Relaxed structures: Fm-3m TiN(100) on P-3m1 Ta2C(01-11)

6 cells of TiN(100) on 3 of Ta2C(01-11), with [01-1] along [1-213]; the film is strained by +1.4% and −4.1% in the plane and +0.7% along its normal. The learned potential PET-MAD placed the film on the substrate, for up to three pairs of terminations. DFT then relaxed up to 6 Å on each side of the interface, with the rest of the substrate held and the rest of the film rigid, and the same atoms of each slab alone.

The interface (15 C, 36 N, 30 Ta and 36 Ti atoms), relaxed in r2SCAN+rVV10:
117
Lattice="-1.5513 5.6192 0 -9.3079 0 0 0 0 35.84" pbc="T T F"
Ta -9.306 1.061 6.722
Ta -6.203 1.061 6.722
Ta -3.1 1.061 6.722
C -9.307 5.227 6.68
C -6.204 5.227 6.68
C -3.102 5.227 6.68
Ta -7.757 3.74 6.981
Ta -4.654 3.74 6.981
Ta -1.552 3.74 6.981
Ta -9.308 5.383 8.983
Ta -6.205 5.383 8.983
Ta -3.103 5.383 8.983
C -7.757 3.861 9.1
C -4.654 3.861 9.1
C -1.551 3.861 9.1
Ta -9.309 2.329 9.279
Ta -6.207 2.329 9.279
Ta -3.104 2.329 9.279
Ta -7.757 4.098 11.284
Ta -4.654 4.098 11.284
Ta -1.551 4.098 11.284
C -9.308 2.57 11.472
C -6.205 2.57 11.472
C -3.103 2.57 11.472
Ta -7.757 1.042 11.66
Ta -4.654 1.042 11.66
Ta -1.551 1.042 11.66
Ta -9.287 2.793 13.631
Ta -3.12 2.819 13.648
Ta -6.21 2.799 13.655
C -7.756 1.258 13.834
C -4.659 1.289 13.845
C -1.546 1.278 13.813
Ta -7.747 5.362 14.001
Ta -4.661 5.396 14.022
Ta -1.563 5.352 14
Ta -1.577 1.541 15.923
Ta -7.794 1.367 16.013
Ta -4.78 1.52 16.066
C -3.087 0.093 16.203
C -10.815 5.522 16.194
C -7.751 5.52 16.208
Ta -9.188 3.953 16.299
Ta -6.088 4.136 16.311
Ta -3.042 4.159 16.403
Ti -3.288 0.577 18.347
N -2.357 2.587 18.283
Ti -7.756 5.471 18.403
N -8.008 0.816 18.52
N -5.124 1.583 18.467
Ti -9.786 1.76 18.546
Ti -7.039 2.597 18.542
N -8.843 3.609 18.506
N -5.974 4.402 18.494
N -3.109 5.279 18.54
Ti -4.238 3.338 18.649
Ti -10.578 4.629 18.655
N -3.369 0.703 20.6
N -0.533 1.676 20.616
N -6.982 2.607 20.633
Ti -2.351 2.558 20.65
Ti -8.796 3.563 20.645
N -7.765 5.412 20.608
Ti -3.124 5.396 20.642
Ti -8.003 0.76 20.685
Ti -5.171 1.623 20.669
N -4.147 3.515 20.667
Ti -5.963 4.473 20.653
N -1.304 4.475 20.661
Ti -0.523 1.668 22.732
Ti -6.988 2.602 22.75
Ti -4.15 3.518 22.731
Ti -1.3 4.472 22.732
N -8.02 0.73 22.786
Ti -3.366 0.719 22.761
N -5.179 1.656 22.779
N -2.333 2.594 22.77
N -8.794 3.541 22.776
N -5.955 4.468 22.774
Ti -7.755 5.418 22.758
N -3.111 5.407 22.777
Ti -8.021 0.724 24.905
N -3.366 0.724 24.872
Ti -5.177 1.66 24.905
N -0.522 1.66 24.872
N -6.985 2.597 24.872
Ti -2.333 2.597 24.905
Ti -8.797 3.534 24.905
N -4.141 3.533 24.872
Ti -5.953 4.47 24.905
N -1.297 4.47 24.872
N -7.761 5.406 24.872
Ti -3.109 5.407 24.905
N -8.021 0.723 27.013
Ti -3.369 0.722 26.991
N -5.177 1.659 27.013
Ti -0.525 1.659 26.991
Ti -6.989 2.595 26.991
N -2.333 2.596 27.013
N -8.797 3.532 27.013
Ti -4.145 3.532 26.991
N -5.953 4.469 27.013
Ti -1.301 4.468 26.991
Ti -7.765 5.405 26.991
N -3.109 5.405 27.013
Ti -8.021 0.722 29.007
Ti -5.177 1.658 29.007
Ti -2.333 2.595 29.007
Ti -8.797 3.531 29.007
Ti -5.953 4.468 29.007
Ti -3.109 5.404 29.007
N -3.365 0.725 29.208
N -0.521 1.661 29.208
N -6.985 2.598 29.208
N -4.141 3.535 29.208
N -1.296 4.471 29.208
N -7.76 5.408 29.208

The strained slab of Fm-3m TiN(100) alone (36 N and 36 Ti atoms), relaxed in r2SCAN+rVV10:
72
Lattice="-1.5513 5.6192 0 -9.3079 0 0 0 0 24" pbc="T T F"
N -8.006 0.748 6.641
N -5.162 1.684 6.641
N -2.318 2.621 6.641
N -8.781 3.557 6.641
N -5.938 4.494 6.641
N -3.093 5.43 6.641
Ti -3.352 0.748 6.827
Ti -0.508 1.684 6.827
Ti -6.972 2.62 6.827
Ti -4.128 3.557 6.827
Ti -1.284 4.493 6.827
Ti -7.747 5.43 6.827
N -3.352 0.748 8.808
N -0.508 1.684 8.808
N -6.972 2.621 8.808
N -4.128 3.558 8.808
N -1.283 4.494 8.808
N -7.747 5.431 8.808
Ti -8.005 0.748 8.852
Ti -5.162 1.685 8.852
Ti -2.317 2.621 8.852
Ti -8.781 3.558 8.852
Ti -5.937 4.494 8.852
Ti -3.093 5.431 8.852
Ti -3.352 0.748 10.903
Ti -0.508 1.685 10.903
Ti -6.971 2.621 10.903
Ti -4.127 3.558 10.903
Ti -1.283 4.494 10.903
Ti -7.747 5.431 10.903
N -8.005 0.748 10.971
N -5.161 1.685 10.971
N -2.317 2.621 10.971
N -8.781 3.558 10.971
N -5.937 4.494 10.971
N -3.093 5.431 10.971
N -3.35 0.748 13.049
N -0.506 1.685 13.049
N -6.97 2.621 13.049
N -4.126 3.558 13.049
N -1.282 4.494 13.049
N -7.746 5.431 13.049
Ti -8.006 0.749 13.082
Ti -5.162 1.685 13.082
Ti -2.318 2.622 13.082
Ti -8.782 3.558 13.082
Ti -5.938 4.495 13.082
Ti -3.094 5.431 13.082
N -8.006 0.747 15.19
Ti -3.354 0.747 15.168
N -5.162 1.684 15.19
Ti -0.51 1.683 15.168
Ti -6.974 2.62 15.168
N -2.318 2.62 15.19
N -8.782 3.557 15.19
Ti -4.13 3.556 15.168
N -5.938 4.493 15.19
Ti -1.286 4.493 15.168
Ti -7.75 5.429 15.168
N -3.094 5.43 15.19
Ti -8.006 0.746 17.184
Ti -5.162 1.683 17.184
Ti -2.318 2.619 17.184
Ti -8.782 3.556 17.184
Ti -5.938 4.492 17.184
Ti -3.094 5.429 17.184
N -3.35 0.75 17.385
N -0.506 1.686 17.385
N -6.97 2.623 17.385
N -4.125 3.559 17.385
N -1.281 4.496 17.385
N -7.745 5.432 17.385
